Relaxed structures from a DFT study of S at the Σ5 (210)[001] symmetric tilt grain boundary in bcc Mo

They can include metastable forms and reference structures, such as a clean host or a free molecule. Learned potentials proposed many of the starting structures, and made any amorphous part.

A periodic cell (145 Mo and 1 S atoms), relaxed in r2SCAN with the first 21 atoms held:
146
Lattice="12.6031 0 0 0 7.0453 0 0 0 26.1918" pbc="T T T"
Mo 9.452 1.679 0
Mo 4.401 1.765 0.131
Mo 6.965 1.769 0.29
Mo 2.405 4.184 1.033
Mo 5.536 4.225 1.046
Mo 8.645 4.182 1.039
Mo 11.814 4.15 1.012
Mo 0.781 6.439 1.406
Mo 10.29 6.401 1.434
Mo 7.126 6.347 1.508
Mo 3.927 6.376 1.476
Mo 11.779 6.347 24.684
Mo 2.375 6.376 24.716
Mo 5.52 6.439 24.786
Mo 8.614 6.401 24.758
Mo 0.765 4.225 25.146
Mo 3.897 4.184 25.158
Mo 7.091 4.15 25.18
Mo 10.26 4.182 25.152
Mo 11.94 1.769 25.902
Mo 1.901 1.765 26.061
Mo 11.833 1.426 2.277
Mo 2.436 1.413 2.372
Mo 8.673 1.399 2.445
Mo 5.537 1.393 2.481
Mo 0.825 3.538 3.04
Mo 10.255 3.536 3.04
Mo 3.983 3.545 3.074
Mo 7.103 3.532 3.081
Mo 2.393 5.676 3.71
Mo 5.538 5.665 3.737
Mo 8.7 5.665 3.708
Mo 11.856 5.679 3.666
Mo 0.823 0.709 4.415
Mo 10.29 0.705 4.413
Mo 3.958 0.71 4.451
Mo 7.121 0.705 4.45
Mo 8.706 2.849 5.148
Mo 11.859 2.844 5.114
Mo 2.392 2.847 5.157
Mo 5.538 2.852 5.186
Mo 0.832 4.952 5.829
Mo 7.125 4.959 5.839
Mo 10.29 4.952 5.812
Mo 3.968 4.956 5.858
Mo 8.719 0.02 6.526
Mo 11.872 0.018 6.514
Mo 2.398 0.014 6.567
Mo 5.535 0.018 6.558
Mo 7.126 2.135 7.238
Mo 10.303 2.131 7.225
Mo 0.834 2.13 7.256
Mo 3.958 2.134 7.273
Mo 8.726 4.231 7.909
Mo 11.868 4.229 7.913
Mo 2.409 4.231 7.979
Mo 5.539 4.237 7.967
Mo 7.133 6.34 8.585
Mo 10.296 6.369 8.633
Mo 0.847 6.367 8.655
Mo 3.985 6.363 8.709
Mo 8.714 1.42 9.33
Mo 2.413 1.396 9.422
Mo 5.55 1.41 9.368
Mo 11.868 1.411 9.361
Mo 0.821 3.535 10.048
Mo 10.253 3.547 10.03
Mo 7.144 3.613 9.996
Mo 4.011 3.543 10.105
Mo 8.703 5.736 10.62
Mo 11.857 5.663 10.633
Mo 2.414 5.634 10.829
Mo 5.68 5.73 10.77
S 7.146 0.805 11.105
Mo 10.436 0.688 11.618
Mo 3.909 0.597 11.73
Mo 0.869 0.651 11.663
Mo 5.605 2.709 12.035
Mo 8.633 2.714 12.022
Mo 2.373 2.91 12.082
Mo 11.798 2.911 12.061
Mo 10.098 5.279 12.801
Mo 7.548 5.051 12.958
Mo 12.575 5.408 13.095
Mo 4.994 5.08 13.18
Mo 2.457 5.273 13.399
Mo 0.791 2.882 14.128
Mo 10.194 2.869 14.085
Mo 3.903 2.775 14.15
Mo 7.026 2.813 14.204
Mo 11.756 0.659 14.519
Mo 5.439 0.639 14.646
Mo 8.665 0.585 14.612
Mo 2.274 0.695 14.59
Mo 6.975 5.65 15.425
Mo 10.213 5.614 15.374
Mo 0.754 5.651 15.556
Mo 3.895 5.651 15.563
Mo 8.606 3.516 16.143
Mo 11.776 3.508 16.129
Mo 2.331 3.515 16.179
Mo 5.448 3.498 16.185
Mo 0.735 1.394 16.807
Mo 3.9 1.38 16.846
Mo 7.04 1.361 16.828
Mo 10.178 1.367 16.764
Mo 8.617 6.329 17.53
Mo 11.757 6.348 17.516
Mo 2.321 6.348 17.552
Mo 5.482 6.329 17.557
Mo 10.195 4.205 18.216
Mo 0.742 4.209 18.255
Mo 3.9 4.205 18.287
Mo 7.05 4.208 18.254
Mo 2.326 2.1 18.948
Mo 8.623 2.1 18.93
Mo 11.769 2.104 18.915
Mo 5.481 2.094 18.958
Mo 0.743 7.041 19.634
Mo 10.189 7.039 19.614
Mo 3.912 7.038 19.67
Mo 7.054 7.035 19.668
Mo 11.772 4.937 20.335
Mo 2.331 4.936 20.361
Mo 5.486 4.927 20.382
Mo 8.628 4.928 20.36
Mo 0.749 2.829 21.012
Mo 10.2 2.828 21.014
Mo 3.907 2.826 21.065
Mo 7.057 2.826 21.071
Mo 11.779 0.69 21.731
Mo 2.341 0.688 21.757
Mo 5.489 0.689 21.788
Mo 8.624 0.688 21.761
Mo 0.758 5.65 22.458
Mo 3.915 5.659 22.501
Mo 7.061 5.667 22.523
Mo 10.205 5.655 22.462
Mo 2.321 3.528 23.131
Mo 8.655 3.526 23.144
Mo 11.802 3.524 23.105
Mo 5.487 3.522 23.165
Mo 0.758 1.383 23.712
Mo 10.23 1.394 23.739
Mo 3.865 1.403 23.826
Mo 7.078 1.419 23.915

A periodic cell (145 Mo and 1 S atoms), relaxed in r2SCAN with the first 21 atoms held:
146
Lattice="12.6031 0 0 0 7.0453 0 0 0 26.1918" pbc="T T T"
Mo 9.452 1.679 0
Mo 4.401 1.765 0.131
Mo 6.965 1.769 0.29
Mo 2.405 4.184 1.033
Mo 5.536 4.225 1.046
Mo 8.645 4.182 1.039
Mo 11.814 4.15 1.012
Mo 0.781 6.439 1.406
Mo 10.29 6.401 1.434
Mo 7.126 6.347 1.508
Mo 3.927 6.376 1.476
Mo 11.779 6.347 24.684
Mo 2.375 6.376 24.716
Mo 5.52 6.439 24.786
Mo 8.614 6.401 24.758
Mo 0.765 4.225 25.146
Mo 3.897 4.184 25.158
Mo 7.091 4.15 25.18
Mo 10.26 4.182 25.152
Mo 11.94 1.769 25.902
Mo 1.901 1.765 26.061
Mo 11.829 1.439 2.281
Mo 2.43 1.43 2.377
Mo 5.531 1.409 2.487
Mo 8.666 1.413 2.452
Mo 0.818 3.559 3.048
Mo 10.25 3.552 3.046
Mo 7.095 3.55 3.087
Mo 3.974 3.563 3.081
Mo 2.379 5.698 3.713
Mo 5.528 5.684 3.74
Mo 8.69 5.681 3.714
Mo 11.845 5.698 3.671
Mo 0.808 0.734 4.42
Mo 10.275 0.725 4.424
Mo 3.945 0.734 4.456
Mo 7.108 0.727 4.458
Mo 11.84 2.873 5.127
Mo 2.378 2.881 5.17
Mo 5.524 2.879 5.194
Mo 8.687 2.87 5.16
Mo 0.811 4.988 5.839
Mo 7.105 4.984 5.848
Mo 10.268 4.978 5.822
Mo 3.947 4.993 5.862
Mo 8.691 0.045 6.544
Mo 11.848 0.053 6.524
Mo 2.375 0.056 6.577
Mo 5.518 0.053 6.569
Mo 10.267 2.157 7.246
Mo 0.806 2.171 7.266
Mo 3.949 2.173 7.286
Mo 7.105 2.158 7.264
Mo 8.688 4.265 7.919
Mo 11.841 4.28 7.927
Mo 2.38 4.296 8.002
Mo 5.528 4.284 7.963
Mo 10.262 6.408 8.638
Mo 0.826 6.423 8.691
Mo 3.932 6.425 8.711
Mo 7.105 6.41 8.655
Mo 2.376 1.467 9.432
Mo 5.529 1.461 9.396
Mo 8.683 1.455 9.37
Mo 11.833 1.461 9.368
Mo 7.122 3.58 10.039
Mo 10.239 3.579 10.023
Mo 0.791 3.622 10.063
Mo 3.959 3.622 10.077
Mo 8.683 5.72 10.634
Mo 5.565 5.722 10.698
Mo 11.81 5.726 10.666
Mo 2.385 5.777 10.97
Mo 7.085 0.727 11.621
Mo 10.263 0.739 11.597
Mo 0.792 0.775 11.601
Mo 3.962 0.772 11.62
Mo 5.561 2.923 12.076
Mo 8.681 2.87 12.071
Mo 11.793 2.914 12.067
Mo 2.371 3.042 12.061
Mo 10.101 5.302 12.848
Mo 7.359 5.301 12.907
Mo 0.061 5.312 13.024
Mo 4.786 5.332 13.084
S 2.397 4.801 13.736
Mo 2.378 0.308 13.834
Mo 7.063 2.869 14.141
Mo 10.253 2.867 14.13
Mo 0.812 2.687 14.164
Mo 3.917 2.705 14.168
Mo 5.477 0.634 14.527
Mo 8.671 0.591 14.511
Mo 11.857 0.617 14.497
Mo 7.001 5.584 15.42
Mo 10.264 5.576 15.376
Mo 0.837 5.553 15.518
Mo 3.883 5.554 15.542
Mo 11.819 3.448 16.143
Mo 8.646 3.483 16.144
Mo 2.355 3.396 16.218
Mo 5.485 3.441 16.172
Mo 0.774 1.282 16.781
Mo 3.93 1.285 16.798
Mo 7.083 1.319 16.781
Mo 10.218 1.317 16.753
Mo 5.51 6.292 17.529
Mo 8.65 6.299 17.495
Mo 11.795 6.295 17.495
Mo 2.352 6.285 17.557
Mo 0.766 4.151 18.248
Mo 7.076 4.161 18.239
Mo 10.224 4.163 18.207
Mo 3.937 4.151 18.273
Mo 2.353 2.039 18.941
Mo 5.505 2.05 18.938
Mo 8.646 2.063 18.918
Mo 11.794 2.053 18.909
Mo 0.769 6.994 19.629
Mo 7.078 7 19.647
Mo 10.211 6.999 19.608
Mo 3.938 6.994 19.657
Mo 8.647 4.899 20.341
Mo 11.793 4.898 20.326
Mo 2.354 4.895 20.353
Mo 5.509 4.891 20.366
Mo 0.77 2.793 21.004
Mo 10.216 2.798 21.009
Mo 3.925 2.791 21.051
Mo 7.073 2.796 21.061
Mo 8.638 0.662 21.75
Mo 11.793 0.662 21.723
Mo 2.355 0.656 21.752
Mo 5.505 0.663 21.775
Mo 0.77 5.624 22.453
Mo 3.928 5.634 22.493
Mo 7.073 5.645 22.512
Mo 10.218 5.63 22.458
Mo 2.329 3.509 23.128
Mo 8.663 3.509 23.138
Mo 11.81 3.505 23.103
Mo 5.494 3.505 23.16
Mo 0.766 1.368 23.711
Mo 10.235 1.378 23.737
Mo 3.877 1.389 23.823
Mo 7.081 1.407 23.911

A slab (145 Mo and 1 S atoms), relaxed in r2SCAN with the first 21 atoms held:
146
Lattice="12.6031 0 0 0 7.0453 0 0 0 38.36" pbc="T T F"
Mo 2.376 6.385 17.696
Mo 5.518 6.445 17.735
Mo 8.611 6.407 17.716
Mo 11.773 6.369 17.674
Mo 0.765 4.234 18.107
Mo 3.894 4.19 18.112
Mo 7.087 4.167 18.13
Mo 10.257 4.192 18.113
Mo 11.947 1.785 18.876
Mo 1.913 1.766 19.008
Mo 9.458 1.677 19.153
Mo 4.397 1.759 19.28
Mo 6.964 1.787 19.431
Mo 2.398 4.194 20.187
Mo 5.528 4.236 20.19
Mo 8.638 4.195 20.188
Mo 11.805 4.174 20.171
Mo 0.776 6.447 20.563
Mo 3.915 6.391 20.597
Mo 7.118 6.372 20.633
Mo 10.282 6.41 20.575
Mo 5.497 4.826 6.531
S 11.795 4.782 6.685
Mo 3.95 2.83 7.112
Mo 7.043 2.826 7.112
Mo 0.757 2.808 7.163
Mo 10.23 2.808 7.166
Mo 2.348 0.733 7.739
Mo 8.642 0.734 7.748
Mo 5.495 0.834 7.687
Mo 11.795 0.824 7.671
Mo 3.943 5.633 8.34
Mo 7.048 5.629 8.342
Mo 0.815 5.709 8.347
Mo 10.174 5.706 8.352
Mo 5.496 3.517 9.13
Mo 11.796 3.533 9.081
Mo 2.353 3.556 9.067
Mo 8.637 3.555 9.075
Mo 0.769 1.402 9.771
Mo 3.912 1.4 9.785
Mo 7.079 1.398 9.791
Mo 10.219 1.401 9.777
Mo 11.795 6.349 10.44
Mo 2.35 6.349 10.498
Mo 5.496 6.341 10.465
Mo 8.639 6.347 10.507
Mo 0.773 4.249 11.172
Mo 3.92 4.242 11.203
Mo 7.072 4.24 11.212
Mo 10.214 4.248 11.181
Mo 2.348 2.133 11.893
Mo 5.497 2.117 11.918
Mo 8.642 2.132 11.901
Mo 11.795 2.123 11.881
Mo 0.774 0.017 12.579
Mo 3.924 0.018 12.614
Mo 7.07 0.019 12.63
Mo 10.21 0.016 12.587
Mo 2.347 4.958 13.315
Mo 5.497 4.956 13.318
Mo 8.641 4.952 13.328
Mo 11.794 4.967 13.286
Mo 0.769 2.855 13.96
Mo 3.92 2.852 14.004
Mo 7.07 2.85 14.027
Mo 10.217 2.85 13.977
Mo 2.351 0.711 14.708
Mo 5.497 0.708 14.74
Mo 8.634 0.708 14.723
Mo 11.793 0.711 14.701
Mo 0.769 5.673 15.414
Mo 3.922 5.678 15.446
Mo 10.215 5.674 15.425
Mo 7.067 5.684 15.473
Mo 5.488 3.546 16.107
Mo 8.66 3.545 16.104
Mo 2.324 3.55 16.084
Mo 11.808 3.551 16.068
Mo 0.766 1.404 16.669
Mo 10.24 1.41 16.701
Mo 3.876 1.419 16.772
Mo 7.085 1.433 16.865
Mo 11.807 1.436 21.444
Mo 2.418 1.423 21.523
Mo 5.529 1.41 21.633
Mo 8.655 1.415 21.605
Mo 0.802 3.543 22.181
Mo 3.967 3.557 22.213
Mo 7.088 3.55 22.227
Mo 10.234 3.552 22.196
Mo 11.829 5.687 22.835
Mo 2.368 5.683 22.859
Mo 5.521 5.678 22.888
Mo 8.68 5.679 22.877
Mo 0.795 0.712 23.564
Mo 3.939 0.713 23.582
Mo 7.102 0.715 23.604
Mo 10.263 0.71 23.569
Mo 2.37 2.856 24.297
Mo 5.522 2.864 24.341
Mo 8.679 2.86 24.327
Mo 11.828 2.855 24.279
Mo 0.795 4.949 24.96
Mo 3.942 4.965 24.993
Mo 7.101 4.963 24.993
Mo 10.257 4.96 24.982
Mo 2.364 0.03 25.695
Mo 5.521 0.027 25.722
Mo 8.682 0.026 25.715
Mo 11.832 0.03 25.681
Mo 0.797 2.136 26.388
Mo 3.942 2.125 26.402
Mo 7.101 2.133 26.418
Mo 10.257 2.124 26.395
Mo 2.371 4.256 27.1
Mo 5.529 4.256 27.125
Mo 8.672 4.254 27.119
Mo 11.826 4.254 27.093
Mo 0.796 6.349 27.772
Mo 7.101 6.347 27.824
Mo 3.958 6.353 27.83
Mo 10.241 6.352 27.822
Mo 2.376 1.41 28.537
Mo 5.535 1.427 28.535
Mo 8.666 1.426 28.53
Mo 11.822 1.409 28.532
Mo 0.798 3.534 29.183
Mo 3.951 3.529 29.198
Mo 10.248 3.528 29.193
Mo 7.1 3.571 29.247
Mo 2.378 5.658 29.972
Mo 5.527 5.701 29.958
Mo 8.673 5.7 29.954
Mo 11.82 5.656 29.968
Mo 0.797 0.772 30.573
Mo 3.968 0.806 30.61
Mo 7.1 0.769 30.575
Mo 10.231 0.806 30.605
Mo 5.474 2.876 31.193
Mo 8.726 2.874 31.19
Mo 2.351 2.886 31.273
Mo 11.846 2.884 31.27
Mo 3.909 4.895 31.802
Mo 10.29 4.896 31.798
Mo 0.795 4.778 31.855

A slab (145 Mo and 1 S atoms), relaxed in r2SCAN with the first 21 atoms held:
146
Lattice="12.6031 0 0 0 7.0453 0 0 0 38.36" pbc="T T F"
Mo 2.376 6.385 17.696
Mo 5.518 6.445 17.735
Mo 8.611 6.407 17.716
Mo 11.773 6.369 17.674
Mo 0.765 4.234 18.107
Mo 3.894 4.19 18.112
Mo 7.087 4.167 18.13
Mo 10.257 4.192 18.113
Mo 11.947 1.785 18.876
Mo 1.913 1.766 19.008
Mo 9.458 1.677 19.153
Mo 4.397 1.759 19.28
Mo 6.964 1.787 19.431
Mo 2.398 4.194 20.187
Mo 5.528 4.236 20.19
Mo 8.638 4.195 20.188
Mo 11.805 4.174 20.171
Mo 0.776 6.447 20.563
Mo 3.915 6.391 20.597
Mo 7.118 6.372 20.633
Mo 10.282 6.41 20.575
Mo 5.482 4.866 6.5
Mo 8.651 4.864 6.497
Mo 0.768 2.696 7.139
Mo 3.972 2.868 7.113
Mo 7.067 2.873 7.06
Mo 10.162 2.871 7.109
Mo 2.329 0.795 7.703
Mo 5.486 0.789 7.721
Mo 8.65 0.789 7.716
Mo 11.809 0.796 7.699
Mo 7.067 5.641 8.32
Mo 3.933 5.66 8.335
Mo 10.203 5.662 8.33
Mo 0.767 5.753 8.42
Mo 2.341 3.555 9.048
Mo 11.796 3.557 9.044
Mo 5.494 3.533 9.12
Mo 8.642 3.532 9.116
Mo 0.768 1.43 9.794
Mo 3.904 1.419 9.778
Mo 7.067 1.4 9.782
Mo 10.232 1.419 9.771
Mo 2.332 6.352 10.459
Mo 5.479 6.352 10.503
Mo 8.656 6.352 10.497
Mo 11.806 6.352 10.455
Mo 0.768 4.242 11.176
Mo 3.912 4.25 11.189
Mo 7.067 4.252 11.216
Mo 10.224 4.251 11.18
Mo 2.347 2.13 11.891
Mo 5.497 2.13 11.915
Mo 8.637 2.13 11.91
Mo 11.792 2.129 11.886
Mo 0.77 0.019 12.575
Mo 3.926 0.023 12.604
Mo 7.066 0.028 12.629
Mo 10.209 0.022 12.59
Mo 2.347 4.965 13.305
Mo 5.496 4.955 13.329
Mo 8.637 4.956 13.322
Mo 11.793 4.966 13.295
Mo 0.768 2.858 13.96
Mo 3.921 2.856 13.998
Mo 7.067 2.852 14.027
Mo 10.214 2.858 13.978
Mo 2.351 0.714 14.714
Mo 5.496 0.712 14.736
Mo 8.633 0.709 14.724
Mo 11.792 0.714 14.699
Mo 0.769 5.676 15.411
Mo 3.923 5.681 15.442
Mo 10.214 5.676 15.427
Mo 7.066 5.686 15.47
Mo 5.486 3.545 16.111
Mo 8.659 3.547 16.102
Mo 2.324 3.555 16.085
Mo 11.808 3.552 16.071
Mo 0.764 1.407 16.666
Mo 10.239 1.412 16.7
Mo 3.875 1.421 16.77
Mo 7.082 1.432 16.865
Mo 11.809 1.438 21.442
Mo 2.414 1.422 21.519
Mo 5.527 1.407 21.627
Mo 8.658 1.414 21.604
Mo 0.801 3.549 22.19
Mo 3.967 3.554 22.215
Mo 7.09 3.552 22.228
Mo 10.235 3.554 22.197
Mo 11.83 5.689 22.837
Mo 2.367 5.682 22.851
Mo 5.523 5.676 22.879
Mo 8.681 5.678 22.877
Mo 0.793 0.715 23.567
Mo 3.939 0.713 23.586
Mo 7.102 0.716 23.6
Mo 10.265 0.714 23.572
Mo 2.368 2.857 24.291
Mo 5.52 2.864 24.331
Mo 8.681 2.856 24.323
Mo 11.828 2.856 24.285
Mo 0.793 4.96 24.978
Mo 3.939 4.964 24.986
Mo 7.102 4.966 25.001
Mo 10.257 4.962 24.985
Mo 2.363 0.029 25.676
Mo 5.517 0.023 25.71
Mo 8.688 0.019 25.71
Mo 11.831 0.026 25.692
Mo 0.799 2.137 26.395
Mo 3.94 2.133 26.39
Mo 7.104 2.131 26.408
Mo 10.257 2.135 26.406
Mo 8.683 4.245 27.113
Mo 2.366 4.26 27.089
Mo 5.534 4.251 27.121
Mo 11.818 4.252 27.116
Mo 0.783 6.36 27.823
Mo 3.962 6.351 27.806
Mo 7.115 6.352 27.835
Mo 10.234 6.366 27.839
Mo 2.387 1.411 28.501
Mo 5.539 1.42 28.527
Mo 8.656 1.438 28.478
Mo 11.81 1.422 28.528
Mo 0.804 3.526 29.207
Mo 3.95 3.53 29.185
Mo 10.246 3.544 29.265
Mo 7.097 3.559 29.253
Mo 11.798 5.634 29.943
Mo 8.65 5.746 29.867
Mo 2.39 5.637 29.966
Mo 5.508 5.656 29.973
Mo 0.82 0.787 30.626
Mo 3.957 0.8 30.57
Mo 7.119 0.792 30.573
Mo 10.223 0.791 30.642
Mo 8.665 2.711 31.155
Mo 2.41 2.838 31.247
Mo 5.468 2.869 31.194
Mo 11.932 2.909 31.235
Mo 3.938 4.843 31.811
Mo 0.759 4.94 31.808
S 11.816 6.823 32.227

A slab (146 Mo and 1 S atoms), relaxed in r2SCAN with the first 21 atoms held:
147
Lattice="12.6031 0 0 0 7.0453 0 0 0 38.36" pbc="T T F"
Mo 2.376 6.385 17.696
Mo 5.518 6.445 17.735
Mo 8.611 6.407 17.716
Mo 11.773 6.369 17.674
Mo 0.765 4.234 18.107
Mo 3.894 4.19 18.112
Mo 7.087 4.167 18.13
Mo 10.257 4.192 18.113
Mo 11.947 1.785 18.876
Mo 1.913 1.766 19.008
Mo 9.458 1.677 19.153
Mo 4.397 1.759 19.28
Mo 6.964 1.787 19.431
Mo 2.398 4.194 20.187
Mo 5.528 4.236 20.19
Mo 8.638 4.195 20.188
Mo 11.805 4.174 20.171
Mo 0.776 6.447 20.563
Mo 3.915 6.391 20.597
Mo 7.118 6.372 20.633
Mo 10.282 6.41 20.575
S 3.913 6.82 6.072
Mo 8.634 4.834 6.493
Mo 5.46 4.934 6.492
Mo 0.753 2.704 7.141
Mo 7.108 2.83 7.056
Mo 4.026 2.905 7.064
Mo 10.163 2.859 7.109
Mo 2.313 0.786 7.652
Mo 5.516 0.779 7.676
Mo 8.652 0.792 7.737
Mo 11.812 0.785 7.727
Mo 7.086 5.629 8.338
Mo 10.201 5.648 8.332
Mo 3.891 5.629 8.353
Mo 0.742 5.741 8.43
Mo 2.338 3.538 9.028
Mo 11.791 3.552 9.049
Mo 5.499 3.52 9.092
Mo 8.645 3.523 9.122
Mo 0.745 1.434 9.816
Mo 3.903 1.417 9.767
Mo 7.083 1.404 9.806
Mo 10.231 1.413 9.78
Mo 8.657 6.344 10.502
Mo 11.807 6.346 10.465
Mo 2.326 6.363 10.454
Mo 5.481 6.353 10.476
Mo 0.772 4.24 11.18
Mo 3.912 4.248 11.175
Mo 10.226 4.245 11.187
Mo 7.063 4.253 11.219
Mo 2.349 2.131 11.886
Mo 5.497 2.132 11.904
Mo 8.636 2.127 11.917
Mo 11.795 2.126 11.893
Mo 0.775 0.015 12.582
Mo 3.926 0.021 12.593
Mo 7.063 0.025 12.639
Mo 10.208 0.017 12.598
Mo 2.349 4.963 13.303
Mo 5.493 4.954 13.321
Mo 8.634 4.953 13.325
Mo 11.793 4.962 13.3
Mo 0.77 2.855 13.961
Mo 3.921 2.853 13.995
Mo 7.064 2.851 14.029
Mo 10.212 2.855 13.986
Mo 2.353 0.713 14.713
Mo 5.495 0.711 14.732
Mo 8.631 0.707 14.726
Mo 11.793 0.711 14.701
Mo 0.771 5.673 15.412
Mo 3.925 5.68 15.437
Mo 10.215 5.674 15.432
Mo 7.064 5.684 15.474
Mo 5.486 3.546 16.109
Mo 8.659 3.544 16.103
Mo 11.809 3.549 16.073
Mo 2.325 3.554 16.085
Mo 0.765 1.405 16.668
Mo 10.239 1.409 16.704
Mo 3.875 1.42 16.77
Mo 7.081 1.432 16.866
Mo 11.807 1.435 21.443
Mo 2.417 1.422 21.524
Mo 5.528 1.409 21.633
Mo 8.655 1.415 21.605
Mo 0.802 3.542 22.18
Mo 7.088 3.549 22.226
Mo 3.967 3.557 22.212
Mo 10.234 3.551 22.195
Mo 11.829 5.687 22.835
Mo 2.368 5.682 22.859
Mo 5.521 5.677 22.887
Mo 8.68 5.678 22.877
Mo 0.795 0.711 23.563
Mo 3.939 0.712 23.582
Mo 7.102 0.714 23.604
Mo 10.263 0.71 23.569
Mo 2.369 2.856 24.297
Mo 5.522 2.863 24.341
Mo 8.679 2.859 24.326
Mo 11.828 2.854 24.279
Mo 0.795 4.947 24.959
Mo 3.942 4.964 24.992
Mo 7.101 4.962 24.993
Mo 10.257 4.959 24.981
Mo 2.364 0.029 25.695
Mo 5.521 0.026 25.722
Mo 8.682 0.025 25.714
Mo 11.832 0.029 25.68
Mo 0.796 2.135 26.387
Mo 3.942 2.124 26.401
Mo 7.101 2.132 26.417
Mo 10.257 2.123 26.395
Mo 2.371 4.254 27.099
Mo 5.529 4.255 27.124
Mo 8.672 4.253 27.118
Mo 11.826 4.253 27.092
Mo 0.796 6.348 27.771
Mo 7.1 6.346 27.824
Mo 3.958 6.352 27.829
Mo 10.241 6.35 27.822
Mo 2.376 1.408 28.536
Mo 5.535 1.426 28.535
Mo 8.666 1.425 28.529
Mo 11.822 1.407 28.531
Mo 0.798 3.533 29.182
Mo 3.95 3.527 29.197
Mo 10.248 3.526 29.192
Mo 7.1 3.569 29.246
Mo 2.378 5.656 29.971
Mo 5.527 5.699 29.957
Mo 8.673 5.698 29.953
Mo 11.82 5.654 29.967
Mo 0.797 0.771 30.572
Mo 3.967 0.805 30.61
Mo 7.099 0.767 30.574
Mo 10.231 0.804 30.604
Mo 5.474 2.874 31.192
Mo 8.726 2.872 31.19
Mo 2.351 2.885 31.272
Mo 11.846 2.882 31.269
Mo 3.909 4.893 31.801
Mo 10.29 4.894 31.797
Mo 0.795 4.776 31.854

A slab (145 Mo and 1 S atoms), relaxed in r2SCAN with the first 21 atoms held:
146
Lattice="12.6031 0 0 0 7.0453 0 0 0 38.36" pbc="T T F"
Mo 2.376 6.385 17.696
Mo 5.518 6.445 17.735
Mo 8.611 6.407 17.716
Mo 11.773 6.369 17.674
Mo 0.765 4.234 18.107
Mo 3.894 4.19 18.112
Mo 7.087 4.167 18.13
Mo 10.257 4.192 18.113
Mo 11.947 1.785 18.876
Mo 1.913 1.766 19.008
Mo 9.458 1.677 19.153
Mo 4.397 1.759 19.28
Mo 6.964 1.787 19.431
Mo 2.398 4.194 20.187
Mo 5.528 4.236 20.19
Mo 8.638 4.195 20.188
Mo 11.805 4.174 20.171
Mo 0.776 6.447 20.563
Mo 3.915 6.391 20.597
Mo 7.118 6.372 20.633
Mo 10.282 6.41 20.575
Mo 8.752 4.875 6.496
S 5.408 4.769 6.627
Mo 7.116 2.853 7.12
Mo 10.178 2.889 7.113
Mo 0.76 2.695 7.152
Mo 3.972 2.785 7.169
Mo 2.322 0.762 7.714
Mo 5.478 0.781 7.703
Mo 8.652 0.796 7.703
Mo 11.814 0.775 7.72
Mo 10.22 5.64 8.309
Mo 7.118 5.654 8.337
Mo 0.749 5.738 8.433
Mo 3.904 5.699 8.364
Mo 11.808 3.553 9.05
Mo 2.33 3.54 9.051
Mo 5.497 3.548 9.083
Mo 8.649 3.537 9.115
Mo 0.779 1.415 9.805
Mo 3.912 1.408 9.786
Mo 7.063 1.404 9.774
Mo 10.232 1.407 9.774
Mo 11.807 6.35 10.476
Mo 2.327 6.352 10.474
Mo 5.48 6.352 10.486
Mo 8.649 6.355 10.484
Mo 0.77 4.235 11.185
Mo 3.912 4.246 11.183
Mo 10.227 4.249 11.188
Mo 7.067 4.252 11.21
Mo 2.349 2.129 11.897
Mo 5.498 2.14 11.889
Mo 8.637 2.13 11.905
Mo 11.791 2.133 11.891
Mo 0.77 0.015 12.588
Mo 3.927 0.018 12.601
Mo 7.065 0.028 12.627
Mo 10.21 0.021 12.6
Mo 2.348 4.966 13.306
Mo 5.497 4.956 13.321
Mo 8.636 4.96 13.313
Mo 11.792 4.963 13.303
Mo 0.768 2.855 13.966
Mo 3.924 2.854 13.999
Mo 7.066 2.852 14.024
Mo 10.214 2.857 13.982
Mo 2.352 0.714 14.718
Mo 5.496 0.715 14.731
Mo 8.631 0.71 14.721
Mo 11.79 0.713 14.698
Mo 0.77 5.674 15.417
Mo 3.925 5.681 15.441
Mo 10.214 5.675 15.433
Mo 7.065 5.689 15.472
Mo 5.486 3.547 16.108
Mo 11.807 3.549 16.07
Mo 2.325 3.555 16.083
Mo 8.656 3.55 16.095
Mo 0.764 1.405 16.671
Mo 10.236 1.411 16.702
Mo 3.876 1.421 16.77
Mo 7.082 1.435 16.867
Mo 11.808 1.435 21.444
Mo 2.418 1.423 21.524
Mo 5.529 1.41 21.633
Mo 8.655 1.415 21.605
Mo 0.803 3.542 22.181
Mo 7.088 3.549 22.226
Mo 3.968 3.557 22.212
Mo 10.234 3.551 22.196
Mo 11.829 5.687 22.835
Mo 2.368 5.682 22.859
Mo 5.521 5.677 22.888
Mo 8.68 5.678 22.877
Mo 0.795 0.711 23.564
Mo 3.939 0.712 23.582
Mo 7.102 0.715 23.604
Mo 10.263 0.71 23.569
Mo 2.37 2.856 24.297
Mo 5.522 2.864 24.341
Mo 8.68 2.86 24.326
Mo 11.828 2.855 24.279
Mo 0.795 4.948 24.959
Mo 3.942 4.964 24.992
Mo 7.101 4.963 24.993
Mo 10.257 4.959 24.982
Mo 2.364 0.029 25.695
Mo 5.521 0.027 25.722
Mo 8.683 0.025 25.714
Mo 11.832 0.029 25.68
Mo 0.797 2.135 26.387
Mo 3.942 2.124 26.401
Mo 7.101 2.133 26.417
Mo 10.257 2.123 26.395
Mo 2.371 4.255 27.1
Mo 5.529 4.255 27.125
Mo 8.672 4.254 27.118
Mo 11.826 4.253 27.092
Mo 0.796 6.348 27.771
Mo 7.101 6.346 27.824
Mo 3.958 6.352 27.829
Mo 10.241 6.351 27.822
Mo 2.376 1.409 28.536
Mo 5.536 1.426 28.535
Mo 8.666 1.425 28.53
Mo 11.823 1.408 28.531
Mo 0.798 3.533 29.182
Mo 3.951 3.528 29.197
Mo 10.248 3.527 29.192
Mo 7.1 3.57 29.246
Mo 2.379 5.657 29.972
Mo 5.527 5.7 29.957
Mo 8.673 5.699 29.953
Mo 11.82 5.655 29.968
Mo 0.798 0.771 30.572
Mo 3.968 0.805 30.61
Mo 7.1 0.768 30.575
Mo 10.231 0.805 30.604
Mo 5.474 2.874 31.192
Mo 8.726 2.873 31.19
Mo 2.351 2.885 31.272
Mo 11.847 2.883 31.269
Mo 3.91 4.893 31.801
Mo 10.29 4.894 31.797
Mo 0.795 4.778 31.854
